Relaxed structures: amorphous SiO2/HfO2 with an oxide layer of 75% Nd and 25% Ti

Each slab has the added oxide between SiO2 below and HfO2 above. Learned potentials melted, quenched and relaxed it. DFT then relaxed only its middle, for up to 12 steps.

A slab (Hf24Nd6O109Si24Ti2), relaxed in r2SCAN:
165
Lattice="10.5 0 0 0 10.5 0 0 0 29" pbc="T T F"
O 3.56 4.599 5.059
O 1.228 3.155 5.262
O 6.222 5.467 5.313
O 5.62 2.829 5.386
O 1.014 5.761 5.412
O 0.452 0.403 5.657
Si 5.069 4.354 5.706
Si 2.032 4.522 5.711
O 8.871 6.285 5.727
O 6.392 0.08 5.77
O 6.923 8.059 5.835
O 0.21 8.219 5.917
Si 7.275 6.494 6.068
Si 0.953 1.858 6.223
Si 10.4 6.647 6.213
Si 6.131 1.59 6.337
Si 7.186 9.444 6.649
Si 10.399 9.663 6.589
O 2.431 1.623 6.832
O 8.786 9.761 6.76
O 7.603 1.926 6.897
O 10.278 2.245 7.277
O 4.848 4.446 7.312
O 2.263 4.556 7.323
O 5.017 1.381 7.491
O 8.531 4.134 7.652
O 7.056 6.276 7.66
Si 8.781 2.547 7.784
O 0.083 6.417 7.823
Si 3.51 1.493 8.025
O 0.661 9.747 8.035
O 6.623 9.384 8.184
Si 3.548 4.322 8.282
Si 7.683 5.137 8.591
O 3.064 0.186 8.834
O 3.448 2.837 8.929
Si 1.527 10.403 9.22
O 8.739 2.046 9.286
O 3.656 5.456 9.403
Si 10.293 6.135 9.35
O 6.668 4.405 9.631
O 8.748 5.789 9.641
O 0.933 1.285 9.799
Si 6.725 9.354 9.837
O 0.701 4.956 9.964
O 10.417 7.451 10.276
O 7.098 0.359 10.381
O 7.81 8.324 10.363
O 1.53 9.452 10.48
O 5.301 8.998 10.592
Si 8.211 1.468 10.696
Si 3.298 5.927 10.882
O 2.387 7.188 10.857
Si 1.114 8.103 11.181
Si 6.718 4.066 11.263
Si 0.517 1.409 11.369
O 9.5 0.831 11.492
O 7.653 2.748 11.495
Si 0.754 4.521 11.55
O 0.541 2.969 11.68
O 5.241 3.507 11.693
O 2.462 4.705 11.719
O 4.489 5.83 11.928
Nd 8.61 7.138 12.003
O 4.421 0.425 12.093
O 7.229 5.318 12.143
Si 4.91 9.335 12.153
O 1.64 0.71 12.343
O 10.326 5.404 12.486
Si 4.023 4.137 12.563
O 0.492 8.239 12.63
Si 3.169 1.07 12.87
O 3.202 2.687 12.877
O 3.705 8.531 12.86
O 6.167 9.013 13.18
O 9.637 2.644 13.879
O 4.131 4.59 14.101
Nd 5.177 6.67 14.149
Nd 1.876 9.098 14.337
O 3.162 0.63 14.423
O 10.461 10.376 14.908
Nd 9.246 4.671 14.992
O 2.888 7.04 14.995
O 7.351 6 15.147
Ti 9.653 1.599 15.226
Nd 2.687 2.996 15.261
Nd 6.108 9.956 15.43
O 1.097 4.939 15.495
O 7.925 8.448 15.634
O 0.451 7.869 15.904
O 8.095 0.48 15.967
Ti 1.683 6.494 16.136
O 5.356 7.902 16.072
O 0.684 2.17 16.179
O 4.548 2.503 16.258
O 8.562 2.866 16.265
Hf 9.523 9.308 16.349
Hf 7.493 6.938 16.983
O 9.133 5.641 17.311
O 3.134 9.041 17.34
O 6.054 0.501 17.717
O 5.898 5.798 17.661
O 2.818 6.186 17.661
O 9.824 0.362 17.798
Hf 7.936 1.69 17.786
Hf 4.447 7.57 17.921
O 2.644 1.278 17.988
Hf 4.615 2.061 18.117
O 9.016 8.368 18.126
Hf 0.718 1.992 18.186
O 6.423 8.275 18.332
O 6.527 3 18.482
O 1.247 3.884 18.47
O 9.364 2.901 18.745
O 4.102 3.728 19.129
Hf 9.668 4.88 19.056
Hf 2.667 9.958 19.08
O 1.067 8.797 19.239
Hf 5.976 4.771 19.325
Hf 2.578 5.104 19.338
Hf 9.841 9.579 19.516
Hf 6.046 9.858 19.465
O 4.269 8.802 19.557
O 7.891 0.356 19.695
O 7.857 5.551 19.742
O 0.816 0.745 19.812
O 4.47 0.755 19.778
O 0.762 5.951 19.803
O 4.396 6.155 19.763
O 2.604 2.493 21.401
O 6.107 2.496 21.399
O 9.598 2.499 21.403
O 2.62 7.742 21.395
O 6.114 7.745 21.395
O 9.606 7.747 21.401
O 2.613 5.215 21.594
O 6.113 5.217 21.597
O 9.613 5.22 21.604
O 2.609 10.467 21.59
O 6.113 10.47 21.59
O 9.611 10.469 21.593
Hf 0.86 1.083 21.884
Hf 4.361 1.084 21.879
Hf 7.861 1.088 21.882
Hf 0.865 6.33 21.884
Hf 4.364 6.333 21.881
Hf 7.861 6.336 21.887
Hf 2.61 3.746 22.987
Hf 6.109 3.747 22.987
Hf 9.608 3.748 22.991
Hf 2.615 8.995 22.979
Hf 6.114 8.998 22.979
Hf 9.612 8.999 22.984
O 0.854 2.451 23.357
O 4.36 2.453 23.354
O 7.854 2.454 23.359
O 0.864 4.893 23.416
O 4.359 4.896 23.412
O 7.859 4.897 23.416
O 0.87 7.701 23.351
O 4.368 7.703 23.352
O 7.858 7.706 23.359
O 0.863 10.142 23.41
O 4.362 10.146 23.404
O 7.864 10.148 23.407

A slab (Hf24Nd6O109Si24Ti2), relaxed in r2SCAN:
165
Lattice="10.5 0 0 0 10.5 0 0 0 29" pbc="T T F"
O 8.038 7.598 5.237
O 1.297 8.131 5.323
O 9.515 9.741 5.26
O 1.614 5.299 5.44
O 1.598 0.231 5.487
O 8.597 4.931 5.623
O 2.584 2.646 5.737
O 6.602 9.758 5.716
Si 0.568 9.525 5.82
Si 8.099 9.102 5.867
O 4.185 0.449 6.198
O 0.085 3.268 6.235
Si 1.607 3.85 6.245
Si 8.619 6.443 6.201
Si 1.216 6.733 6.163
Si 2.69 1.112 6.32
O 10.165 6.702 6.603
Si 9.147 3.828 6.698
O 7.977 2.748 6.864
Si 5.559 10.349 6.856
O 0.426 9.484 7.447
O 2.138 6.81 7.499
O 8.351 9.051 7.479
O 6.371 1.012 7.603
O 7.773 6.522 7.574
O 2.039 4.202 7.763
O 2.243 1.185 7.889
O 9.152 0.88 8.064
Si 7.746 1.691 8.06
O 5.19 9.317 8.088
O 9.245 4.48 8.207
Si 9.56 9.828 8.234
Si 2.451 5.575 8.511
O 6.657 4.666 8.834
Si 8.066 5.465 8.754
O 4.051 5.562 8.757
Si 2.493 1.454 9.5
Si 5.215 8.557 9.543
O 7.607 2.247 9.564
Si 5.417 5.497 9.551
O 5.921 7.058 9.655
O 3.23 2.91 9.833
O 1.602 5.773 9.846
O 9.485 9.355 9.753
O 0.946 1.332 10.033
O 8.674 6.153 10.078
O 3.754 8.219 10.181
O 3.311 0.469 10.484
O 6.035 9.516 10.541
O 1.292 8.733 10.711
O 4.95 4.755 10.93
Si 8.063 2.149 11.101
Si 10.286 9.079 11.102
Si 3.786 3.615 11.213
O 9.628 2.354 11.418
Si 1.621 5.586 11.447
Si 2.696 8.313 11.398
Si 0.379 1.357 11.554
Si 9.223 6.339 11.575
O 7.664 0.708 11.687
O 7.332 3.34 11.891
O 2.466 4.309 11.877
O 0.071 5.511 11.892
O 9.563 7.888 11.922
Si 6.514 10.102 11.965
O 2.412 6.852 12.094
O 10.244 10.378 12.077
O 4.331 2.582 12.295
Hf 3.374 0.715 12.546
O 8.008 5.849 12.533
O 1.54 1.603 12.604
O 3.115 9.191 12.673
O 5.385 0.336 12.831
O 7.139 8.97 12.91
Si 7.785 4.308 13.129
O 9.083 3.823 13.876
Nd 6.136 6.976 13.896
O 6.436 4.452 13.989
Nd 5.683 2.233 14.354
Nd 8.703 9.722 14.509
O 3.517 1.179 14.579
O 7.983 7.57 14.902
O 7.781 1.252 15.001
O 4.578 5.959 15.211
Nd 3.05 7.496 15.717
O 5.165 8.653 15.675
Nd 9.121 3.061 15.944
O 1.867 9.539 16.002
O 0.126 5.508 16.178
Hf 2.566 0.812 16.256
O 7.802 5.054 16.289
Hf 8.898 6.668 16.414
O 9.869 8.544 16.364
O 0.89 1.983 16.549
O 5.071 2.856 16.58
Nd 5.625 5.159 17.069
O 4.252 0.238 17.489
O 4.298 7.188 17.642
Hf 5.586 8.839 17.582
O 7.43 2.966 17.747
O 2.227 4.196 17.683
O 7.167 7.421 17.654
O 1.696 7.182 17.78
O 6.891 0.004 17.859
O 9.766 0.357 17.852
Ti 0.764 5.304 17.859
Hf 0.505 9.065 17.916
Hf 5.791 1.721 18.058
O 1.722 0.273 18.21
O 10.097 3.684 18.288
O 9.642 6.366 18.41
Ti 0.396 1.802 18.451
O 4.341 5.278 19.318
Hf 3.127 7.117 19.339
O 9.528 8.844 19.337
Hf 8.338 0.055 19.374
O 4.238 2.02 19.363
Hf 8.344 3.48 19.427
O 4.36 8.931 19.376
Hf 3.247 0.078 19.479
Hf 3.083 3.786 19.453
Hf 8.161 7.229 19.461
O 9.497 1.788 19.783
O 7.371 5.32 19.804
O 1.844 8.861 19.836
O 6.951 1.849 19.895
O 1.675 2.087 19.857
O 1.729 5.448 19.874
O 7.045 8.91 19.934
O 2.942 0.147 21.536
O 8.193 0.147 21.54
O 2.94 3.647 21.538
O 8.192 3.646 21.542
O 2.942 7.147 21.535
O 8.194 7.146 21.541
O 0.414 0.147 21.729
O 5.664 0.147 21.733
O 0.412 3.647 21.733
O 5.662 3.645 21.732
O 0.413 7.147 21.732
O 5.666 7.146 21.732
Hf 1.528 1.898 22.019
Hf 6.78 1.897 22.025
Hf 1.528 5.398 22.019
Hf 6.779 5.395 22.023
Hf 1.529 8.897 22.017
Hf 6.78 8.896 22.022
Hf 4.192 0.145 23.122
Hf 9.445 0.145 23.123
Hf 4.191 3.644 23.123
Hf 9.442 3.646 23.126
Hf 4.193 7.145 23.119
Hf 9.443 7.146 23.125
O 0.09 1.895 23.546
O 2.897 1.898 23.494
O 5.339 1.896 23.549
O 8.149 1.899 23.5
O 0.09 5.397 23.547
O 2.896 5.401 23.493
O 5.337 5.394 23.545
O 8.147 5.398 23.498
O 0.091 8.897 23.545
O 2.898 8.9 23.492
O 5.339 8.895 23.545
O 8.148 8.899 23.497

A slab (Hf24Nd6O109Si24Ti2), relaxed in r2SCAN:
165
Lattice="10.5 0 0 0 10.5 0 0 0 29" pbc="T T F"
O 6.117 7.909 5.133
O 3.55 8.438 5.072
O 8.722 7.001 5.305
O 0.806 8.001 5.266
O 2.307 5.9 5.513
O 5.354 0.035 5.731
Si 2.321 7.546 5.694
O 6.654 5.325 5.774
Si 4.986 8.916 5.759
Si 7.18 6.887 5.864
O 6.625 2.439 6.136
Si 10.06 7.42 6.17
O 7.717 10.283 6.6
Si 6.469 0.862 6.656
O 0.992 3.598 6.707
Si 6.401 3.985 6.717
Si 1.484 5.181 6.762
O 0.138 6.085 6.931
O 9.618 8.591 7.222
O 4.889 4.062 7.286
O 7.299 7.582 7.35
O 2.421 7.739 7.309
O 4.834 8.659 7.365
Si 8.091 9.01 7.587
O 7.447 4.266 7.916
Si 1.266 2.675 8.042
O 2.571 5.163 7.987
O 0.709 1.144 8.154
O 2.889 2.609 8.233
Si 3.432 8.661 8.159
O 2.777 10.134 8.152
O 6.251 1.048 8.281
Si 3.678 4.028 8.353
Si 1.672 0.287 9.137
O 7.608 9.326 9.087
O 0.679 3.458 9.32
Si 6.879 0.214 9.49
Si 7.87 4.767 9.487
O 3.659 8.001 9.599
O 8.125 1.167 9.738
O 8.73 6.165 9.776
O 4.026 4.12 9.913
O 0.657 9.787 9.89
O 6.436 5.047 10.165
O 2.384 1.079 10.398
O 8.671 3.592 10.419
O 5.792 10.499 10.636
Si 8.504 2.037 10.995
Si 5.075 4.779 10.953
Si 3.678 7.571 11.149
Si 9.06 7.082 11.168
Si 10.471 10.103 11.333
Nd 0.919 4.063 11.403
O 4.304 6.108 11.432
O 9.486 8.785 11.41
O 9.826 1.159 11.484
O 10.488 6.316 11.612
O 2.179 7.696 11.716
O 4.666 8.534 11.941
Si 2.425 0.953 12.027
O 7.293 1.93 12.06
Si 5.218 10.033 12.074
O 5.277 3.735 12.153
O 7.859 7.027 12.173
O 1.241 10.336 12.411
O 3.906 0.453 12.489
O 2.057 2.392 12.691
Si 1.119 6.929 12.718
Si 6.502 3.04 12.987
O 7.674 4.128 13.114
O 1.959 5.664 13.281
O 6.254 10.024 13.282
O 10.336 3.654 13.411
O 0.316 7.866 13.709
Nd 7.968 8.474 13.937
Si 8.93 4.08 14.148
O 5.887 2.43 14.334
O 9.298 10.3 14.467
Hf 1.615 3.069 14.737
O 8.815 5.587 14.711
O 3.122 8.875 14.907
O 3.453 1.991 15.07
O 8.668 2.939 15.246
O 5.431 5.032 15.204
Nd 3.557 6.638 15.161
O 5.733 7.821 15.188
Nd 1 9.539 15.183
Nd 4.853 10.319 15.224
O 0.792 1.52 15.638
Ti 4.7 3.297 15.615
O 3.028 4.318 15.771
O 0.643 4.673 15.839
Hf 8.971 1.099 15.855
Hf 6.709 6.358 16.144
O 8.341 7.601 16.09
O 7.121 0.518 16.321
Hf 9.766 6.126 16.432
O 0.66 7.646 16.432
O 5.366 2.949 17.319
O 8.068 5.184 17.307
O 9.903 0.182 17.436
O 4.775 10.352 17.521
Hf 1.808 4.508 17.601
O 2.897 6.398 17.703
O 2.745 2.638 17.776
O 0.311 3.065 17.816
O 5.695 6.149 17.82
O 2.011 9.744 17.908
Hf 6.355 1.152 18.09
Hf 1.182 1.265 18.123
O 0.254 5.79 18.287
O 7.658 2.753 18.406
Ti 6.675 4.395 18.437
Hf 1.168 7.774 18.381
Hf 3.787 9.874 19.241
Hf 4.19 6.493 19.343
O 10.047 8.37 19.253
Hf 9.33 10.183 19.412
O 7.481 0.264 19.472
Hf 3.812 2.839 19.466
Nd 9.593 3.752 19.49
O 4.978 4.499 19.506
O 4.999 8.261 19.459
O 4.975 1.192 19.632
O 10.385 1.287 19.716
O 2.293 4.421 19.725
O 2.446 1.087 19.812
O 7.54 4.788 19.92
O 2.521 7.997 19.857
O 3.545 2.843 21.503
O 8.794 2.84 21.501
O 3.546 6.332 21.501
O 8.794 6.337 21.5
O 3.548 9.833 21.497
O 8.8 9.835 21.5
O 1.015 2.836 21.692
O 6.266 2.837 21.695
O 1.016 6.335 21.692
O 6.267 6.335 21.697
O 1.02 9.836 21.699
O 6.271 9.834 21.689
Hf 2.132 1.087 21.982
Hf 7.384 1.087 21.977
Hf 2.135 4.587 21.983
Hf 7.384 4.586 21.983
Hf 2.135 8.084 21.979
Hf 7.387 8.085 21.983
Hf 4.797 2.836 23.088
Hf 10.046 2.836 23.086
Hf 4.798 6.334 23.089
Hf 10.048 6.335 23.086
Hf 4.8 9.833 23.081
Hf 10.047 9.835 23.088
O 0.691 1.087 23.511
O 3.501 1.088 23.452
O 5.942 1.083 23.502
O 8.748 1.089 23.454
O 0.695 4.583 23.509
O 3.502 4.593 23.462
O 5.946 4.582 23.513
O 8.752 4.593 23.459
O 0.697 8.083 23.509
O 3.504 8.086 23.451
O 5.947 8.087 23.509
O 8.755 8.088 23.458

A slab (Hf24Nd6O109Si24Ti2), relaxed in r2SCAN:
165
Lattice="10.5 0 0 0 10.5 0 0 0 29" pbc="T T F"
O 10.174 3.996 5.073
O 0.719 6.55 5.141
O 10.313 9.225 5.234
O 7.575 3.194 5.375
O 9.475 1.37 5.465
O 2.319 4.42 5.452
O 6.128 1.006 5.551
O 4.923 3.544 5.726
Si 0.816 5 5.706
Si 9.132 2.937 5.782
Si 0.765 8.012 5.845
O 2.261 8.677 5.905
O 4.152 6.164 5.994
Si 10.264 0.127 6.118
Si 6.217 2.586 6.052
O 5.412 8.695 6.128
Si 3.755 4.588 6.225
O 3.888 0.28 6.305
O 1.303 0.606 6.334
Si 5.433 10.312 6.446
Si 2.505 10.096 6.707
Si 4.936 7.294 6.871
O 0.504 5.069 7.304
O 6.242 6.45 7.318
O 9.269 3.171 7.386
O 0.287 7.834 7.389
O 9.679 10.195 7.581
O 6.409 2.52 7.678
O 8.171 8.088 7.739
O 3.454 4.271 7.788
O 6.099 10.469 7.928
Si 9.619 8.668 8.139
Si 9.75 4.507 8.171
O 4.032 7.667 8.175
O 8.523 5.543 8.297
Si 7.463 6.754 8.31
O 2.544 9.824 8.299
Si 6.594 1.3 8.739
O 8.106 1.024 9.249
Si 3.394 8.777 9.173
Si 3.295 4.33 9.4
O 2.373 5.655 9.572
O 10.02 3.953 9.653
O 9.492 9.08 9.752
O 7.135 6.946 9.869
O 5.602 1.367 10.019
O 2.483 3.101 10.019
O 4.525 9.421 10.071
O 2.306 8.149 10.241
O 4.647 4.549 10.332
Si 8.472 10.36 10.345
Si 2.301 6.616 10.833
O 7.007 9.786 10.779
Si 5.52 10.44 10.825
O 1.565 0.9 10.996
Si 9.509 3.864 11.211
Si 7.637 6.469 11.344
Si 1.814 2.437 11.361
O 8.827 5.385 11.369
O 0.849 6.446 11.545
O 9.309 0.388 11.572
Si 4.808 5.264 11.809
O 3.586 6.377 11.798
Nd 0.678 9.566 11.77
O 0.453 3.276 11.852
O 8.46 2.948 11.981
O 6.229 6.028 12.018
O 8.185 7.764 12.169
O 4.983 0.141 12.306
O 2.821 2.462 12.638
O 4.737 4.394 13.154
Si 0.853 6.492 13.197
O 1.696 7.879 13.284
Hf 3.612 0.846 13.518
Si 8.819 8.102 13.626
Nd 9.261 1.72 13.724
O 9.57 9.505 13.721
O 1.844 10.384 13.651
O 1.354 5.112 13.769
O 9.93 6.879 13.902
Ti 4.601 3.656 14.842
O 7.816 7.813 14.846
Ti 2.324 8.874 14.761
O 3.991 9.72 14.825
O 4.686 1.845 14.856
O 9.448 3.986 15.101
Nd 5.49 7.902 15.128
O 3.206 7.268 15.258
O 0.707 2.036 15.358
Hf 1.01 4.059 15.399
O 7.762 1.723 15.571
O 3.086 4.02 15.665
O 6.016 3.937 16.023
O 1.206 8.685 16.223
Hf 8.137 3.506 16.519
Nd 9.461 7.246 16.497
O 0.841 5.749 16.577
O 5.421 6.354 16.773
Nd 5.948 0.89 17.015
O 6.013 9.057 16.957
Hf 2.365 7.021 17.068
Nd 0.234 0.579 17.166
O 8.503 5.442 17.518
O 9.387 9.248 17.639
O 9.388 2.395 17.727
O 3.592 8.599 17.761
O 4.252 2.391 17.878
Hf 5.168 4.349 17.962
O 3.412 5.54 18.018
O 6.881 3.035 18.259
Hf 5.429 7.571 18.337
O 1.877 0.425 18.718
O 7.242 0.42 18.92
O 1.714 7.262 19.075
O 7.206 7.834 19.106
O 6.161 5.575 19.154
O 1.59 3.563 19.265
Hf 3.027 2.082 19.413
Hf 8.346 2.161 19.448
Hf 8.482 9.338 19.408
Hf 8.147 5.85 19.494
Hf 2.828 9.179 19.502
Hf 2.362 5.292 19.683
O 4.064 0.34 19.989
O 9.582 0.538 19.968
O 4.07 3.978 19.957
O 9.054 4.039 19.998
O 9.438 7.395 19.977
O 4.253 7.676 20.027
O 2.958 2.22 21.616
O 8.209 2.223 21.621
O 2.949 5.706 21.619
O 8.199 5.707 21.621
O 2.957 9.21 21.618
O 8.209 9.21 21.619
O 0.232 2.212 21.811
O 5.483 2.216 21.813
O 0.226 5.709 21.815
O 5.475 5.715 21.82
O 0.233 9.207 21.807
O 5.479 9.211 21.814
Hf 4.368 0.465 22.102
Hf 9.619 0.459 22.101
Hf 4.362 3.963 22.106
Hf 9.609 3.959 22.106
Hf 4.362 7.462 22.106
Hf 9.614 7.458 22.103
Hf 1.7 2.212 23.198
Hf 6.951 2.215 23.203
Hf 1.695 5.707 23.203
Hf 6.946 5.712 23.206
Hf 1.699 9.207 23.198
Hf 6.949 9.212 23.2
O 0.551 0.457 23.626
O 2.99 0.464 23.567
O 5.802 0.463 23.629
O 8.242 0.464 23.567
O 0.545 3.959 23.632
O 2.986 3.961 23.577
O 5.795 3.963 23.635
O 8.236 3.963 23.582
O 0.547 7.46 23.631
O 2.987 7.46 23.573
O 5.798 7.467 23.636
O 8.239 7.46 23.572

A slab (Hf24Nd6O109Si24Ti2), relaxed in r2SCAN:
165
Lattice="10.5 0 0 0 10.5 0 0 0 29" pbc="T T F"
O 3.506 0.895 5.123
O 6.03 0.002 5.25
O 0.724 1.404 5.273
O 8.492 1.073 5.351
O 3.828 8.836 5.562
Si 4.524 10.298 5.786
Si 2.151 1.126 6.006
Si 9.848 1.529 6.13
O 1.508 7.546 6.123
Si 7.138 0.727 6.196
O 4.62 3.964 6.235
O 7.426 4.479 6.179
O 1.972 4.996 6.332
O 9.909 5.659 6.413
O 9.697 3.078 6.537
Si 2.565 8.672 6.606
O 1.912 10.171 6.728
O 6.497 2.115 6.766
Si 6.124 3.7 6.838
Si 0.924 6.165 6.797
O 2.488 2.455 6.902
Si 3.104 3.962 6.902
Si 8.919 4.444 6.885
O 4.598 0.019 7.424
O 9.974 0.565 7.443
O 7.571 10.186 7.379
O 3.237 8.404 8.081
Si 8.942 10.105 8.261
O 6.092 4.233 8.381
O 3.309 4.565 8.367
O 0.801 6.593 8.366
O 8.658 4.427 8.504
O 9.435 8.549 8.496
Si 4.135 9.627 8.709
Si 4.668 4.309 9.24
Si 0.092 7.697 9.302
O 3.487 0.303 9.641
O 8.485 0.244 9.686
O 5.177 8.879 9.752
O 4.394 2.885 9.912
Si 8.432 4.153 10.062
O 1.074 8.739 10.145
O 7.765 2.695 10.179
O 4.68 5.523 10.272
O 5.89 0.913 10.455
Si 4.335 1.398 10.492
Si 7.474 1.178 10.569
O 7.387 5.27 10.557
O 10.09 7.008 10.71
O 9.716 4.208 11.07
Si 5.432 8.518 11.334
O 6.842 7.686 11.486
Si 0.36 8.223 11.571
Si 4.362 5.887 11.807
O 0.857 1.013 11.948
O 3.575 1.529 11.915
Si 7.179 6.141 11.889
O 4.193 7.524 11.861
O 9.635 9.207 11.992
O 7.909 0.85 12.095
O 2.995 5.253 12.296
Ti 9.698 0.425 12.481
O 5.374 9.621 12.498
O 5.783 5.595 12.603
Si 2.156 1.605 12.723
Si 9.595 4.629 12.655
O 8.541 5.932 12.759
O 1.243 8.002 12.879
O 1.75 3.091 13.159
O 8.866 3.388 13.402
O 0.472 5.146 13.384
Si 2.254 4.626 13.644
O 2.455 0.629 14.014
Nd 3.305 8.922 14.008
O 9.483 0.226 14.207
Nd 6.99 10.133 14.181
O 3.641 4.019 14.441
O 6.649 1.876 14.618
O 2.315 5.918 14.813
Nd 0.197 7.071 14.929
Ti 7.827 3.277 14.962
O 8.164 7.86 15.096
O 7.908 5.171 15.342
O 5.004 9.881 15.286
Nd 4.258 1.897 15.4
O 5.681 6.699 15.575
O 1.612 8.805 15.647
Nd 0.565 0.768 15.819
Si 7.33 6.612 15.767
Hf 4.109 5.362 15.93
O 9.061 2.633 16.031
O 2.046 2.434 16.113
O 5.425 3.792 16.239
O 3.449 7.081 17.182
O 7.51 6.966 17.392
O 0.102 7.153 17.395
Nd 5.373 8.537 17.442
O 3.487 4.562 17.716
O 0.123 9.727 17.685
O 7.469 9.671 17.655
O 3.426 9.791 17.711
O 7.188 1.879 17.808
O 3.972 1.953 17.756
O 0.245 4.34 17.797
Hf 1.915 8.408 17.8
O 0.214 1.825 17.851
Hf 1.943 3.054 18.023
O 7.337 4.366 17.993
Hf 8.987 3.034 18.145
Hf 8.999 8.393 18.084
Hf 5.639 3.118 18.221
O 5.427 6.826 19.109
Hf 0.215 5.715 19.247
Hf 3.786 0.515 19.313
Hf 7.208 0.457 19.295
Hf 3.64 5.838 19.3
Hf 7.202 5.81 19.303
O 1.925 6.94 19.301
Hf 0.258 0.465 19.375
O 2.04 1.627 19.492
O 8.966 6.915 19.476
O 8.963 1.597 19.592
O 5.466 9.635 19.637
O 5.52 1.641 19.687
O 1.863 9.563 19.711
O 1.973 4.409 19.766
O 5.392 4.415 19.766
O 9.072 4.372 19.785
O 9.011 9.565 19.761
O 0.221 0.263 21.416
O 3.716 0.26 21.42
O 7.219 0.261 21.422
O 0.222 5.511 21.412
O 3.707 5.512 21.412
O 7.212 5.511 21.408
O 0.221 2.985 21.615
O 3.719 2.984 21.613
O 7.223 2.986 21.61
O 0.215 8.236 21.608
O 3.715 8.236 21.613
O 7.216 8.235 21.605
Hf 1.969 4.102 21.901
Hf 5.469 4.101 21.894
Hf 8.973 4.1 21.897
Hf 1.965 9.353 21.901
Hf 5.466 9.353 21.904
Hf 8.967 9.353 21.9
Hf 0.221 1.514 23.004
Hf 3.72 1.516 23.003
Hf 7.222 1.518 23.003
Hf 0.215 6.767 22.997
Hf 3.712 6.763 22.998
Hf 7.214 6.765 22.993
O 1.968 0.222 23.375
O 5.469 0.223 23.377
O 8.974 0.222 23.374
O 1.972 2.665 23.431
O 5.473 2.665 23.423
O 8.97 2.665 23.43
O 1.966 5.473 23.374
O 5.462 5.472 23.363
O 8.966 5.475 23.364
O 1.962 7.915 23.427
O 5.467 7.912 23.425
O 8.963 7.915 23.424
